Relaxed surfaces of Cu7Si2 (P-3m1)

Miller indices refer to the conventional cell with roughly a = 4.1 Å, c = 7.6 Å. A slab's termination, or an adsorbate's site, needn't be the most stable one. Unless it was free, the lattice is the bulk crystal's, which may come from another functional.

A (11-20) slab (42 Cu and 12 Si atoms), relaxed in r2SCAN with the first 18 atoms held:
54
Lattice="6.9861 0 0 0 7.4417 0 0 0 24.2236" pbc="T T F"
Cu 0 0 11.103
Cu 2.329 0.872 11.103
Si 4.657 1.648 11.103
Cu 0 2.453 11.103
Cu 2.329 3.395 11.103
Cu 4.657 4.047 11.103
Cu 0 4.989 11.103
Si 2.329 5.793 11.103
Cu 4.657 6.569 11.103
Cu 3.493 0 13.12
Cu 5.822 0.872 13.12
Si 1.164 1.648 13.12
Cu 3.493 2.453 13.12
Cu 5.822 3.395 13.12
Cu 1.164 4.047 13.12
Cu 3.493 4.989 13.12
Si 5.822 5.793 13.12
Cu 1.164 6.569 13.12
Cu 2.411 0.672 7.033
Si 4.576 1.777 6.987
Cu 2.335 3.242 7.042
Cu 4.652 4.2 7.042
Si 2.41 5.665 6.987
Cu 4.575 6.77 7.033
Cu 6.849 2.476 7.12
Cu 0.137 4.966 7.12
Cu 0 0 7.212
Si 1.184 1.563 8.917
Si 5.802 5.879 8.917
Cu 5.764 0.979 9.112
Cu 3.506 2.452 9.122
Cu 5.793 3.501 9.087
Cu 1.194 3.941 9.087
Cu 3.481 4.99 9.122
Cu 1.222 6.463 9.112
Cu 3.493 0 9.16
Cu 0 0 15.064
Cu 2.271 0.979 15.111
Cu 0.013 2.452 15.102
Cu 2.299 3.501 15.137
Cu 4.687 3.941 15.137
Cu 6.974 4.99 15.102
Cu 4.715 6.463 15.111
Si 4.677 1.563 15.306
Si 2.309 5.879 15.306
Cu 3.493 0 17.012
Cu 3.356 2.476 17.103
Cu 3.63 4.966 17.103
Cu 5.904 0.672 17.191
Si 1.083 1.777 17.236
Cu 5.828 3.242 17.182
Cu 1.158 4.2 17.182
Si 5.903 5.665 17.236
Cu 1.082 6.77 17.191

A (01-13) slab (42 Cu and 12 Si atoms), relaxed in r2SCAN with the first 18 atoms held:
54
Lattice="4.0335 0 0 -2.0167 12.8527 0 0 0 24.3949" pbc="T T F"
Cu 0 4.302 11.149
Cu 2.017 8.611 11.115
Cu 0 1.394 11.223
Cu 2.017 2.848 11.186
Si 2.017 5.701 11.191
Cu 0 7.116 11.209
Cu 2.017 11.433 11.164
Si 0 12.848 11.182
Cu 0 9.938 11.257
Cu 0 11.459 13.137
Cu 2.017 1.428 13.186
Si 0 2.843 13.204
Cu 2.017 4.242 13.246
Cu 0 5.696 13.209
Cu 2.017 7.15 13.172
Si 0 8.549 13.213
Cu 2.017 9.964 13.231
Cu 2.017 12.786 13.28
Cu -0.027 1.306 7.112
Cu 1.96 5.812 7.11
Si -0.053 7.098 7.13
Cu 1.995 11.522 7.129
Si -0.036 12.845 7.111
Cu 1.989 2.799 7.193
Cu -0.05 4.312 7.218
Cu 1.974 8.459 7.166
Cu -0.017 10.041 7.203
Si -0.247 2.818 9.05
Si 1.794 9.981 9.044
Cu 3.689 0.008 9.197
Cu 1.7 1.397 9.207
Cu 1.775 4.274 9.161
Cu -0.266 5.766 9.156
Cu 1.757 7.096 9.246
Cu -0.232 8.566 9.159
Cu -0.291 11.425 9.232
Cu 0.26 1.449 15.148
Cu 2.283 2.778 15.239
Cu 0.242 4.27 15.234
Cu 0.317 7.147 15.188
Cu 2.361 8.536 15.198
Cu 0.291 9.972 15.163
Cu 0.232 12.831 15.236
Si 2.264 5.726 15.345
Si 2.239 11.416 15.351
Cu 0.043 0.085 17.229
Cu 2.066 4.232 17.177
Cu 0.027 5.745 17.202
Cu 0.017 11.356 17.192
Si 2.07 1.446 17.264
Cu 0.056 2.732 17.284
Cu 2.044 7.238 17.283
Si 0.036 8.552 17.284
Cu 2.039 9.875 17.265

A (12-33) slab (63 Cu and 18 Si atoms), relaxed in r2SCAN with the first 27 atoms held:
81
Lattice="8.4645 0 0 0.961 10.6282 0 0 0 23.5458" pbc="T T F"
Cu 4.078 0.397 10.621
Si 7.976 1.575 10.605
Si 3.371 2.757 10.61
Cu 7.269 3.935 10.594
Cu 2.689 5.114 10.586
Cu 6.441 6.306 10.649
Cu 1.922 7.48 10.607
Cu 5.868 8.654 10.566
Cu 1.155 9.845 10.629
Cu 5.868 1.766 11.732
Cu 1.922 0.592 11.773
Cu 1.155 2.957 11.794
Cu 5.039 4.137 11.786
Si 8.937 5.315 11.77
Si 4.332 6.497 11.775
Cu 8.23 7.675 11.76
Cu 3.65 8.854 11.752
Cu 7.402 10.046 11.814
Cu 8.23 0.787 12.925
Cu 3.65 1.966 12.917
Cu 2.883 4.331 12.938
Cu 6.829 5.505 12.897
Si 1.434 9.055 12.936
Si 5.293 10.236 12.941
Cu 7.402 3.158 12.979
Cu 2.116 6.697 12.96
Cu 6 7.876 12.951
Si 1.422 2.314 7.342
Cu 5.281 3.439 7.28
Si 5.928 1.087 7.353
Cu 0.678 4.659 7.353
Cu 4.547 5.853 7.376
Cu 8.433 7.025 7.43
Cu 7.651 9.422 7.381
Cu 3.05 10.61 7.362
Cu 3.772 8.214 7.453
Cu 7.566 2.89 7.885
Si 6.841 5.203 7.859
Si 2.267 6.373 7.886
Cu 8.27 0.586 7.961
Cu 2.968 4.062 8.038
Cu 3.684 1.713 8.09
Cu 6.14 7.531 8.169
Cu 1.505 8.767 8.234
Cu 5.384 9.96 8.15
Cu 4.981 4.686 9.449
Cu 6.41 0.049 9.54
Cu 1.704 1.178 9.533
Cu 5.613 2.342 9.479
Cu 1.017 3.483 9.496
Si 7.979 8.323 9.492
Si 3.44 9.511 9.474
Cu 8.738 5.895 9.564
Cu 4.099 7.078 9.568
Cu 2.14 0.005 14.013
Cu 5.899 1.134 14.006
Cu 0.707 4.733 13.978
Cu 4.532 5.916 13.982
Cu 3.788 8.328 14.05
Si 1.365 2.3 14.071
Si 5.29 3.489 14.054
Cu 8.289 7.125 14.097
Cu 7.656 9.469 14.066
Cu 3.3 3.044 15.311
Cu 7.886 1.851 15.396
Cu 7.129 4.281 15.377
Cu 1.837 7.749 15.508
Cu 1.121 10.098 15.456
Cu 4.038 0.597 15.585
Si 2.538 5.438 15.659
Si 6.429 6.609 15.686
Cu 5.703 8.921 15.66
Cu 1.033 3.598 16.093
Cu 4.837 4.786 16.116
Si 6.381 0.096 16.193
Cu 1.755 1.201 16.184
Cu 5.618 2.389 16.165
Cu 8.722 5.959 16.17
Cu 4.127 7.152 16.192
Si 3.383 9.497 16.204
Cu 7.988 8.373 16.265

A (10-11) slab (28 Cu and 8 Si atoms), relaxed in r2SCAN with the first 14 atoms held:
36
Lattice="4.0335 0 0 2.0167 8.2207 0 0 0 26.4058" pbc="T T F"
Si 4.033 7.239 10.921
Cu 2.017 5.252 11.274
Si 4.033 3.265 11.628
Cu 2.017 1.19 11.94
Cu 2.017 7.472 12.316
Cu 4.033 5.547 12.699
Cu 2.017 3.473 13.012
Cu 4.033 1.548 13.394
Cu 4.033 7.831 13.771
Si 2.017 5.755 14.083
Cu 4.033 3.768 14.436
Si 2.017 1.781 14.79
Cu 2.017 7.926 15.102
Cu 4.033 5.988 15.478
Si 2.017 6.542 7.201
Cu 4.033 7.805 7.193
Cu 4.033 5.358 7.399
Si 4.033 0.648 8.001
Cu 2.017 1.876 8.04
Cu 2.017 4.539 8.485
Cu 4.033 3.019 8.723
Cu 2.017 7.004 9.596
Cu 4.033 5.138 9.907
Cu 2.017 2.963 10.309
Cu 4.033 1.115 10.44
Cu 2.017 4.037 15.883
Cu 4.033 2.018 16.044
Cu 4.033 8.211 16.585
Cu 2.017 6.407 16.853
Cu 2.017 2.192 17.683
Si 4.033 3.438 17.942
Cu 4.033 0.762 18.074
Cu 4.033 5.842 18.267
Cu 2.017 4.522 18.469
Cu 4.033 8.124 19.102
Si 2.017 6.895 19.153

A (10-16) slab (63 Cu and 18 Si atoms), relaxed in r2SCAN with the first 27 atoms held:
81
Lattice="4.0335 0 0 0 22.2404 0 0 0 23.655" pbc="T T F"
Cu 2.017 6.602 10.632
Cu 2.017 11.525 10.576
Cu 2.017 18.952 10.616
Cu 2.017 1.685 10.701
Si 2.017 4.139 10.654
Cu 2.017 9.112 10.741
Cu 2.017 14.034 10.685
Si 2.017 16.498 10.664
Cu 2.017 21.439 10.659
Cu 0 8.233 11.745
Si 0 0.847 11.823
Cu 0 3.311 11.801
Si 0 13.206 11.833
Cu 0 15.661 11.785
Cu 0 18.147 11.828
Cu 0 5.82 11.91
Cu 0 10.743 11.854
Cu 0 20.633 11.87
Cu 2.017 4.941 12.914
Cu 2.017 0.019 12.97
Cu 2.017 7.451 13.023
Si 2.017 9.915 13.001
Cu 2.017 12.369 12.954
Cu 2.017 14.855 12.996
Cu 2.017 17.341 13.039
Si 2.017 19.796 12.991
Cu 2.017 2.529 13.079
Cu 0 1.531 7.344
Cu 0 16.303 7.328
Si 0 4.008 7.381
Cu 0 6.405 7.44
Cu 0 8.932 7.431
Cu 0 11.423 7.415
Si 0 13.849 7.447
Cu 0 18.794 7.471
Cu 0 21.303 7.467
Si 2.017 0.339 7.791
Cu 2.017 2.754 7.893
Si 2.017 10.233 7.902
Cu 2.017 15.077 8.036
Cu 2.017 12.649 8.071
Cu 2.017 5.167 8.202
Cu 2.017 7.773 8.242
Cu 2.017 17.547 8.174
Cu 2.017 20.15 8.259
Cu 0 2.758 9.495
Si 0 7.577 9.521
Cu 0 15.07 9.515
Cu 0 0.266 9.589
Cu 0 5.157 9.643
Cu 0 10.083 9.563
Cu 0 12.631 9.613
Cu 0 17.481 9.564
Si 0 19.946 9.564
Cu 0 1.423 14.042
Cu 0 8.896 14.012
Cu 0 3.97 14.092
Si 0 6.476 14.134
Cu 0 13.787 14.066
Si 0 16.347 14.091
Cu 0 18.813 14.091
Cu 0 21.224 14.14
Cu 0 11.296 14.16
Cu 2.017 6.28 15.413
Cu 2.017 16.144 15.396
Cu 2.017 8.886 15.453
Cu 2.017 18.747 15.481
Cu 2.017 1.404 15.584
Cu 2.017 21.217 15.619
Si 2.017 3.82 15.753
Cu 2.017 11.3 15.762
Si 2.017 13.714 15.864
Si 0 0.205 16.208
Cu 0 2.63 16.24
Cu 0 5.122 16.225
Cu 0 7.648 16.215
Cu 0 14.991 16.188
Cu 0 17.5 16.184
Si 0 10.046 16.274
Cu 0 12.523 16.311
Cu 0 19.991 16.327

A (10-10) slab (21 Cu and 6 Si atoms), relaxed in r2SCAN with the first 9 atoms held:
27
Lattice="4.0335 0 0 0 7.4417 0 0 0 23.4549" pbc="T T F"
Cu 2.017 0 10.563
Cu 2.017 2.453 10.563
Cu 2.017 4.989 10.563
Cu 0 0.872 11.727
Cu 0 3.395 11.727
Si 0 5.793 11.727
Si 2.017 1.648 12.892
Cu 2.017 4.047 12.892
Cu 2.017 6.569 12.892
Cu 0 5.154 7.326
Cu 0 0.174 7.406
Cu 0 2.652 7.371
Si 2.017 6.332 7.823
Cu 2.017 3.932 8.007
Cu 2.017 1.339 8.182
Si 0 1.526 9.47
Cu 0 3.917 9.453
Cu 0 6.416 9.518
Cu 0 2.591 13.936
Cu 0 5.14 13.949
Cu 0 0.186 13.993
Cu 2.017 2.664 15.414
Cu 2.017 0.194 15.541
Si 2.017 5.166 15.513
Si 0 1.435 16.127
Cu 0 3.891 16.091
Cu 0 6.388 16.12

A (21-30) slab (56 Cu and 16 Si atoms), relaxed in r2SCAN with the first 30 atoms held:
72
Lattice="7.4417 0 0 0 10.6715 0 0 0 24.262" pbc="T T F"
Cu 0.872 5.336 10.151
Cu 3.395 5.336 10.151
Si 5.793 5.336 10.151
Si 1.648 3.049 10.591
Cu 4.047 3.049 10.591
Cu 6.569 3.049 10.591
Cu 0 0.762 11.031
Cu 2.453 0.762 11.031
Cu 4.989 0.762 11.031
Cu 0.872 9.147 11.471
Cu 3.395 9.147 11.471
Si 5.793 9.147 11.471
Si 1.648 6.86 11.911
Cu 4.047 6.86 11.911
Cu 6.569 6.86 11.911
Cu 0 4.574 12.351
Cu 2.453 4.574 12.351
Cu 4.989 4.574 12.351
Cu 0.872 2.287 12.791
Cu 3.395 2.287 12.791
Si 5.793 2.287 12.791
Si 1.648 0 13.231
Cu 4.047 0 13.231
Cu 6.569 0 13.231
Cu 0 8.385 13.671
Cu 2.453 8.385 13.671
Cu 4.989 8.385 13.671
Cu 0.872 6.098 14.111
Cu 3.395 6.098 14.111
Si 5.793 6.098 14.111
Cu 5.018 10.43 7.285
Cu 2.52 10.451 7.312
Cu 0.057 10.386 7.38
Cu 1.035 8.093 7.483
Cu 3.625 8.238 7.489
Si 6.034 8.284 7.48
Si 1.843 5.93 7.914
Cu 4.254 5.939 7.977
Cu 6.81 6.062 8.038
Si 6.258 1.61 8.358
Cu 0.203 3.708 8.393
Cu 2.656 3.754 8.44
Cu 5.184 3.727 8.484
Cu 3.859 1.571 8.578
Cu 1.256 1.5 8.778
Si 1.449 9.805 9.274
Cu 3.821 9.904 9.322
Cu 6.307 9.966 9.407
Cu 2.448 7.591 9.695
Cu 4.982 7.651 9.7
Cu 7.418 7.743 9.736
Cu 3.899 3.762 14.649
Cu 6.435 3.782 14.597
Cu 2.548 1.56 14.849
Si 1.471 3.813 14.814
Cu 0.144 1.476 14.888
Cu 5.097 1.524 14.869
Cu 2.622 9.892 15.678
Cu 6.302 7.703 15.832
Si 5.138 9.851 15.785
Si 1.356 7.723 15.887
Cu 3.803 7.736 15.913
Cu 0.15 9.813 15.9
Cu 4.886 5.398 16.228
Cu 7.353 5.516 16.233
Cu 2.368 5.59 16.249
Cu 0.204 3.136 16.811
Si 5.209 3.094 16.82
Cu 2.774 3.19 16.822
Cu 3.864 0.982 16.925
Cu 6.391 0.996 16.97
Si 1.432 1.052 16.97

A (01-12) slab (70 Cu and 20 Si atoms), relaxed in r2SCAN with the first 32 atoms held:
90
Lattice="8.0669 0 0 0 10.2071 0 0 0 26.8734" pbc="T T F"
Si 2.017 5.186 11.258
Si 6.05 5.186 11.258
Cu 0 6.57 11.557
Cu 4.033 6.57 11.557
Cu 2.017 8.054 11.761
Cu 6.05 8.054 11.761
Cu 0 9.326 12.163
Cu 4.033 9.326 12.163
Cu 2.017 0.603 12.367
Cu 6.05 0.603 12.367
Si 0 1.986 12.666
Si 4.033 1.986 12.666
Cu 2.017 3.349 12.983
Cu 6.05 3.349 12.983
Cu 0 4.782 13.235
Cu 4.033 4.782 13.235
Cu 2.017 6.214 13.487
Cu 6.05 6.214 13.487
Si 0 7.577 13.805
Si 4.033 7.577 13.805
Cu 2.017 8.961 14.103
Cu 6.05 8.961 14.103
Cu 0 0.237 14.307
Cu 4.033 0.237 14.307
Cu 2.017 1.51 14.71
Cu 6.05 1.51 14.71
Cu 0 2.993 14.914
Cu 4.033 2.993 14.914
Si 2.017 4.377 15.213
Si 6.05 4.377 15.213
Cu 0 5.74 15.53
Cu 4.033 5.74 15.53
Cu 8.065 4.749 7.224
Cu 1.924 6.329 7.257
Cu 6.14 6.332 7.254
Si 0 7.609 7.475
Si 4.032 7.497 7.63
Cu 4.035 5.117 7.758
Cu 2.03 8.746 8.041
Cu 6.033 8.75 8.037
Cu 4.032 0.102 8.073
Cu 8.066 0.009 8.305
Si 0 2.685 8.433
Cu 2.007 1.448 8.601
Cu 6.058 1.447 8.587
Si 4.034 2.706 8.586
Cu 1.938 4.101 8.678
Cu 6.13 4.105 8.685
Cu 0.004 5.841 9.285
Cu 2.433 6.7 9.574
Cu 5.64 6.703 9.575
Cu 8.064 8.274 9.823
Cu 4.033 8.57 9.838
Cu 4.034 4.573 10.142
Si 1.932 9.826 10.146
Si 6.133 9.831 10.143
Cu 4.032 0.889 10.443
Cu 0.003 1.214 10.482
Cu 2.4 2.704 10.724
Cu 5.674 2.699 10.722
Cu 0.001 3.761 10.795
Cu 1.983 7.038 15.819
Cu 6.021 7.2 15.862
Cu 3.938 8.567 15.988
Cu 0.029 8.594 16.061
Si 5.984 9.943 16.36
Si 1.988 10.045 16.456
Cu 7.884 1.171 16.574
Cu 4.021 1.17 16.665
Cu 1.874 2.438 16.83
Cu 5.917 2.725 16.863
Cu 3.723 3.911 17.098
Cu 0.044 3.903 17.186
Cu 5.968 5.232 17.347
Cu 2.202 5.707 18.018
Si 0.142 6.926 18.009
Cu 2.168 8.232 17.997
Si 4.255 6.997 18.088
Cu 6.329 8.337 18.08
Cu 4.232 9.515 18.288
Cu 0.259 9.757 18.362
Cu 6.168 0.889 18.536
Cu 2.334 0.864 18.71
Si 0.196 2.067 18.891
Si 4.248 2.316 18.92
Cu 2.145 3.397 19.077
Cu 6.335 3.428 19.227
Cu 4.261 4.813 19.227
Cu 0.2 4.913 19.305
Cu 6.254 6.269 19.406

A (31-40) slab (77 Cu and 22 Si atoms), relaxed in r2SCAN with the first 39 atoms held:
99
Lattice="7.4417 0 0 0 14.5428 0 0 0 25.1198" pbc="T T F"
Si 1.648 7.271 10.622
Cu 4.047 7.271 10.622
Cu 6.569 7.271 10.622
Cu 0.872 13.424 10.945
Cu 3.395 13.424 10.945
Si 5.793 13.424 10.945
Cu 0 5.034 11.268
Cu 2.453 5.034 11.268
Cu 4.989 5.034 11.268
Si 1.648 11.187 11.591
Cu 4.047 11.187 11.591
Cu 6.569 11.187 11.591
Cu 0.872 2.797 11.914
Cu 3.395 2.797 11.914
Si 5.793 2.797 11.914
Cu 0 8.949 12.237
Cu 2.453 8.949 12.237
Cu 4.989 8.949 12.237
Si 1.648 0.559 12.56
Cu 4.047 0.559 12.56
Cu 6.569 0.559 12.56
Cu 0.872 6.712 12.883
Cu 3.395 6.712 12.883
Si 5.793 6.712 12.883
Cu 0 12.865 13.206
Cu 2.453 12.865 13.206
Cu 4.989 12.865 13.206
Si 1.648 4.475 13.529
Cu 4.047 4.475 13.529
Cu 6.569 4.475 13.529
Cu 0.872 10.627 13.852
Cu 3.395 10.627 13.852
Si 5.793 10.627 13.852
Cu 0 2.237 14.175
Cu 2.453 2.237 14.175
Cu 4.989 2.237 14.175
Si 1.648 8.39 14.497
Cu 4.047 8.39 14.497
Cu 6.569 8.39 14.497
Si 5.981 12.014 7.301
Cu 1.022 12.071 7.292
Cu 3.539 12.078 7.335
Cu 4.641 9.908 7.661
Si 2.199 10 7.665
Cu 7.205 9.965 7.664
Cu 7.241 13.999 8.191
Cu 1.069 1.543 8.273
Si 6.017 1.536 8.29
Cu 3.56 1.558 8.303
Si 2.264 13.985 8.288
Cu 5.073 7.581 8.439
Cu 4.765 13.964 8.375
Cu 0.09 7.656 8.45
Cu 2.557 7.766 8.451
Cu 3.643 5.479 8.976
Si 6.09 5.504 9.006
Cu 1.14 5.521 9.054
Cu 7.29 3.422 9.243
Si 2.305 3.399 9.326
Cu 4.819 3.359 9.443
Cu 7.279 11.796 9.426
Cu 4.874 11.73 9.464
Cu 2.324 11.765 9.451
Si 5.952 9.479 9.715
Cu 0.991 9.532 9.929
Cu 3.522 9.552 9.879
Cu 7.26 1.09 10.336
Cu 4.85 1.045 10.393
Cu 2.305 1.088 10.393
Cu 1.05 0.022 14.707
Cu 3.553 0.044 14.787
Si 5.946 0.061 14.789
Cu 0.013 6.035 15.134
Cu 2.448 6.135 15.161
Cu 4.982 6.209 15.177
Cu 6.121 12.3 15.52
Cu 1.126 3.841 15.658
Cu 3.615 3.932 15.74
Cu 3.512 12.277 15.689
Si 5.985 4.055 15.784
Si 1.119 12.233 15.91
Cu 2.224 10.13 16.016
Cu 4.745 10.138 16.063
Cu 7.202 10.153 16.121
Cu 6.195 1.78 16.517
Cu 3.585 1.69 16.718
Cu 0.653 7.864 16.665
Cu 3.213 7.998 16.721
Si 5.623 8.058 16.786
Cu 2.316 14.114 16.844
Cu 4.825 14.097 16.799
Cu 7.298 14.131 16.768
Si 1.182 1.667 16.954
Si 1.386 5.704 17.436
Cu 3.787 5.754 17.424
Cu 6.385 5.934 17.413
Cu 7.384 3.674 17.731
Cu 2.421 3.602 17.827
Cu 4.918 3.601 17.803

A (31-40) slab (77 Cu and 22 Si atoms), relaxed in r2SCAN with the first 39 atoms held:
99
Lattice="7.4417 0 0 0 14.5428 0 0 0 24.4739" pbc="T T F"
Cu 0 1.119 10.299
Cu 2.453 1.119 10.299
Cu 4.989 1.119 10.299
Si 1.648 7.271 10.622
Cu 4.047 7.271 10.622
Cu 6.569 7.271 10.622
Cu 0.872 13.424 10.945
Cu 3.395 13.424 10.945
Si 5.793 13.424 10.945
Cu 0 5.034 11.268
Cu 2.453 5.034 11.268
Cu 4.989 5.034 11.268
Si 1.648 11.187 11.591
Cu 4.047 11.187 11.591
Cu 6.569 11.187 11.591
Cu 0.872 2.797 11.914
Cu 3.395 2.797 11.914
Si 5.793 2.797 11.914
Cu 0 8.949 12.237
Cu 2.453 8.949 12.237
Cu 4.989 8.949 12.237
Si 1.648 0.559 12.56
Cu 4.047 0.559 12.56
Cu 6.569 0.559 12.56
Cu 0.872 6.712 12.883
Cu 3.395 6.712 12.883
Si 5.793 6.712 12.883
Cu 0 12.865 13.206
Cu 2.453 12.865 13.206
Cu 4.989 12.865 13.206
Si 1.648 4.475 13.529
Cu 4.047 4.475 13.529
Cu 6.569 4.475 13.529
Cu 0.872 10.627 13.852
Cu 3.395 10.627 13.852
Si 5.793 10.627 13.852
Cu 0 2.237 14.175
Cu 2.453 2.237 14.175
Cu 4.989 2.237 14.175
Cu 1.098 12.102 7.311
Cu 3.621 12.139 7.346
Si 6.073 12.06 7.318
Si 2.284 10.045 7.622
Cu 4.726 9.989 7.631
Cu 7.291 9.98 7.638
Cu 0.09 3.714 7.738
Cu 2.569 3.709 7.67
Cu 5.069 3.674 7.657
Cu 3.731 1.523 8.01
Si 6.176 1.582 8.033
Cu 1.206 1.535 8.058
Si 2.377 13.998 8.328
Cu 7.348 14.009 8.274
Cu 2.61 7.825 8.44
Cu 4.889 13.968 8.444
Cu 0.15 7.679 8.456
Cu 5.134 7.711 8.463
Si 6.235 5.601 8.61
Cu 3.831 5.616 8.739
Cu 1.285 5.578 8.948
Cu 7.353 11.757 9.437
Cu 2.393 11.749 9.454
Cu 4.937 11.735 9.48
Si 1.482 3.313 9.704
Cu 3.864 3.358 9.714
Si 6.051 9.523 9.729
Cu 6.373 3.369 9.81
Cu 3.631 9.557 9.848
Cu 1.089 9.532 9.906
Cu 3.811 8.342 14.626
Cu 6.353 8.367 14.567
Si 1.391 8.375 14.745
Cu 1.069 14.53 14.664
Si 5.96 0.044 14.769
Cu 3.578 14.541 14.76
Cu 0.089 6.141 15.037
Cu 5.049 6.15 15.019
Cu 2.504 6.164 14.993
Cu 6.157 12.321 15.526
Cu 3.61 12.283 15.734
Si 1.207 12.298 15.864
Cu 2.553 3.931 16.03
Cu 4.832 10.074 16.034
Cu 2.308 10.188 16.011
Cu 7.292 10.22 16.018
Si 5.065 3.901 16.146
Cu 0.093 3.89 16.2
Si 1.265 1.774 16.441
Cu 6.236 1.821 16.416
Cu 3.711 1.833 16.464
Cu 7.352 14.185 16.736
Cu 0.151 7.919 16.836
Cu 2.715 7.91 16.843
Cu 2.373 14.225 16.817
Cu 4.873 14.19 16.804
Si 5.158 7.854 16.852
Cu 3.821 5.76 17.127
Si 1.368 5.839 17.156
Cu 6.343 5.797 17.163

A (12-32) slab (63 Cu and 18 Si atoms), relaxed in r2SCAN with the first 29 atoms held:
81
Lattice="8.4645 0 0 -3.844 9.9551 0 0 0 25.1416" pbc="T T F"
Cu 3.946 3.975 10.606
Cu 5.48 2.116 10.803
Cu 7.269 0.356 10.902
Si 5.093 8.503 11.048
Cu -1.728 6.687 11.203
Cu 0 4.903 11.327
Cu 1.728 3.118 11.45
Si 3.371 1.302 11.605
Cu 1.195 9.45 11.751
Cu 2.985 7.689 11.85
Cu 4.519 5.83 12.047
Cu 6.308 4.07 12.147
Si -0.488 2.263 12.293
Cu 1.155 0.446 12.448
Cu -0.961 8.617 12.571
Cu 0.767 6.833 12.694
Si 2.41 5.016 12.849
Cu 4.078 3.209 12.995
Cu 5.868 1.449 13.095
Cu 3.558 9.545 13.291
Cu 5.347 7.784 13.391
Si -1.449 5.977 13.537
Cu 0.194 4.161 13.692
Cu 1.922 2.376 13.815
Cu 3.65 0.592 13.938
Si 1.449 8.731 14.093
Cu 3.117 6.923 14.239
Cu 4.907 5.163 14.339
Cu 6.441 3.304 14.536
Cu 2.274 8.945 7.306
Cu 4.38 0.898 7.366
Si 3.966 7.17 7.448
Cu 4.592 9.581 7.593
Cu 5.695 5.576 7.734
Si 2.247 0.169 7.94
Si 6.791 1.326 7.884
Cu -1.007 3.803 7.906
Cu 0.66 1.979 7.959
Cu 0 8.389 8.059
Cu 1.766 6.591 8.215
Cu 3.393 4.736 8.271
Cu 5.201 3 8.438
Cu -2.402 7.945 8.685
Si 1.197 4.146 8.855
Cu -0.529 6.044 8.961
Cu 2.933 2.215 9.124
Cu 5.246 0.133 9.416
Cu 3.167 8.345 9.486
Cu 4.521 6.405 9.769
Si 6.181 4.654 9.851
Cu -0.621 2.726 10.042
Cu 1.07 0.814 10.061
Cu -0.933 9.271 10.236
Si 0.781 7.615 10.26
Cu 2.184 5.684 10.539
Cu -0.262 1.595 14.602
Cu -0.989 7.963 14.906
Si -2.703 9.619 14.882
Cu 2.543 4.553 15.1
Cu 0.852 6.465 15.08
Si 4.205 2.625 15.291
Cu 5.865 0.874 15.373
Cu 5.14 7.146 15.725
Cu 3.375 8.889 15.655
Cu -1.011 5.064 16.018
Cu 2.451 1.235 16.18
Si 0.725 3.133 16.287
Cu 0.48 9.289 16.456
Cu 5.186 4.279 16.704
Cu 0.156 0.688 16.927
Cu 6.994 2.543 16.87
Cu -1.922 8.845 17.083
Cu 2.929 3.476 17.236
Cu 1.262 5.3 17.183
Si -0.325 7.11 17.202
Si 3.596 5.953 17.258
Cu 4.691 1.703 17.408
Cu 1.95 7.653 17.548
Si 6.421 0.109 17.694
Cu -2.458 6.381 17.775
Cu 4.269 8.289 17.836

A (01-12) slab (35 Cu and 10 Si atoms), relaxed in r2SCAN with the first 17 atoms held:
45
Lattice="4.0335 0 0 0 10.2071 0 0 0 26.6693" pbc="T T F"
Si 0 2.796 11.054
Cu 2.017 4.179 11.353
Cu 0 5.663 11.557
Cu 2.017 6.935 11.959
Cu 0 8.419 12.163
Si 2.017 9.802 12.462
Cu 0 0.958 12.779
Cu 2.017 2.391 13.031
Cu 0 3.824 13.283
Si 2.017 5.186 13.601
Cu 0 6.57 13.899
Cu 2.017 8.054 14.103
Cu 0 9.326 14.506
Cu 2.017 0.603 14.71
Si 0 1.986 15.008
Cu 2.017 3.349 15.326
Cu 0 4.782 15.578
Cu 0 4.01 7.148
Si 2.017 5.272 7.322
Cu 0 6.447 7.772
Cu 2.017 7.885 8.023
Cu 0 9.326 8.281
Si 2.017 0.406 8.435
Cu 2.017 3.169 8.493
Cu 0 1.752 8.685
Cu 0 4.438 9.469
Cu 2.017 6.015 9.65
Si 0 7.468 9.895
Cu 2.017 8.843 10.295
Cu 0 0.095 10.543
Cu 2.017 1.555 10.615
Cu 2.017 6.181 15.916
Si 0 7.61 16.198
Cu 2.017 8.972 16.44
Cu 0 0.224 16.602
Cu 2.017 1.464 16.963
Cu 0 2.94 17.166
Cu 0 5.894 17.825
Cu 2.017 7.277 18.228
Si 2.017 4.777 18.347
Cu 0 8.733 18.395
Si 2.017 10.01 18.74
Cu 0 1.081 18.944
Cu 2.017 2.508 19.083
Cu 0 3.883 19.302
